Relaxed structures from a DFT study of atomic F adsorbed on Ge(111), with one H on each top Ge atom

They can include metastable forms and reference structures, such as a clean host or a free molecule. Learned potentials proposed many of the starting structures, and made any amorphous part.

A slab (FGe54H18, net moment 1 μB), relaxed in r2SCAN+rVV10 with the first 27 atoms held:
73
Lattice="11.9997 0 0 -5.9999 10.3921 0 0 0 27" pbc="T T F"
H 0 0 5
H 4 0 5
H 8 0 5
H -2 3.464 5
H 2 3.464 5
H 6 3.464 5
H -4 6.928 5
H 0 6.928 5
H 4 6.928 5
Ge 0 0 6.541
Ge 4 0 6.541
Ge 8 0 6.541
Ge -2 3.464 6.541
Ge 2 3.464 6.541
Ge 6 3.464 6.541
Ge -4 6.928 6.541
Ge 0 6.928 6.541
Ge 4 6.928 6.541
Ge 0 2.309 7.358
Ge 4 2.309 7.358
Ge 8 2.309 7.358
Ge -2 5.773 7.358
Ge 2 5.773 7.358
Ge 6 5.773 7.358
Ge -4 9.237 7.358
Ge 0 9.237 7.358
Ge 4 9.237 7.358
Ge -0.004 2.297 9.8
Ge 4.003 2.308 9.778
Ge 7.997 2.303 9.788
Ge -1.992 5.769 9.791
Ge 2.009 5.783 9.799
Ge 6.009 5.775 9.793
Ge -3.997 9.229 9.793
Ge 0.004 9.243 9.788
Ge 4.004 9.235 9.805
Ge 2.009 1.152 10.606
Ge 5.997 1.157 10.622
Ge 0.007 4.615 10.613
Ge 4.007 4.612 10.606
Ge 8.005 4.615 10.618
Ge -1.994 8.081 10.618
Ge 6 8.083 10.641
Ge 9.983 1.151 10.653
Ge 1.995 8.099 10.653
Ge 2.051 1.132 13.031
Ge 6.178 1.054 13.036
Ge 0.031 4.604 13.047
Ge 4.046 4.588 13.031
Ge 10.03 1.174 13.104
Ge 8.004 4.615 13.055
Ge -1.993 8.083 13.054
Ge 2.002 8.052 13.104
Ge 5.996 8.087 13.085
Ge 4.093 0.017 13.8
Ge 2.042 3.442 13.812
Ge 6.033 3.378 13.8
Ge -1.982 3.486 13.843
Ge -3.997 6.928 13.836
Ge -0.007 6.906 13.843
Ge 0.049 0.01 13.865
Ge 4.018 6.883 13.865
Ge 2.345 10.198 14.245
H 4.046 0.003 15.342
H 6.021 3.424 15.342
F 3.669 9.429 15.288
H 0.149 0.045 15.395
H 2.037 3.444 15.353
H -1.976 3.507 15.384
H 4.039 6.78 15.394
H -3.979 6.919 15.377
H -0.022 6.89 15.383
H 7.565 0.257 15.492

A slab (FGe54H18, net moment 1 μB), relaxed in r2SCAN+rVV10 with the first 27 atoms held:
73
Lattice="11.9997 0 0 -5.9999 10.3921 0 0 0 27" pbc="T T F"
H 0 0 5
H 4 0 5
H 8 0 5
H -2 3.464 5
H 2 3.464 5
H 6 3.464 5
H -4 6.928 5
H 0 6.928 5
H 4 6.928 5
Ge 0 0 6.541
Ge 4 0 6.541
Ge 8 0 6.541
Ge -2 3.464 6.541
Ge 2 3.464 6.541
Ge 6 3.464 6.541
Ge -4 6.928 6.541
Ge 0 6.928 6.541
Ge 4 6.928 6.541
Ge 0 2.309 7.358
Ge 4 2.309 7.358
Ge 8 2.309 7.358
Ge -2 5.773 7.358
Ge 2 5.773 7.358
Ge 6 5.773 7.358
Ge -4 9.237 7.358
Ge 0 9.237 7.358
Ge 4 9.237 7.358
Ge 0.004 2.308 9.797
Ge 4.002 2.307 9.794
Ge 8 2.308 9.797
Ge -1.998 5.775 9.798
Ge 2.007 5.774 9.793
Ge 5.996 5.775 9.793
Ge -3.996 9.235 9.795
Ge 0.001 9.235 9.795
Ge 4.002 9.231 9.792
Ge 2.005 1.151 10.613
Ge 6.002 1.151 10.613
Ge 10.004 1.152 10.604
Ge 0.004 4.617 10.608
Ge 4.003 4.615 10.612
Ge 8.003 4.618 10.608
Ge -1.996 8.081 10.621
Ge 2.003 8.081 10.609
Ge 6.004 8.082 10.609
Ge 2.003 8.075 13.045
Ge 6.008 8.075 13.045
Ge 10.005 1.138 13.057
Ge 2.007 1.15 13.053
Ge 6.004 1.151 13.052
Ge 0.011 4.622 13.063
Ge 4.005 4.617 13.051
Ge 7.998 4.623 13.063
Ge -1.994 8.076 13.063
Ge 2.01 3.458 13.836
Ge 6.003 3.458 13.836
Ge 10.006 3.451 13.799
Ge -3.996 6.93 13.849
Ge 0.01 6.929 13.849
Ge 4.007 6.926 13.83
Ge -5.988 10.381 13.832
Ge -1.993 10.387 13.838
Ge 2.002 10.381 13.833
H 4.01 0.001 15.379
H 2.018 3.459 15.377
H 6 3.459 15.377
H 0.037 6.938 15.385
H 4.009 6.926 15.371
H 7.983 6.937 15.385
H -5.989 10.375 15.373
H 2.007 10.376 15.373
H -1.976 4.548 15.998
F -1.976 5.278 16.584
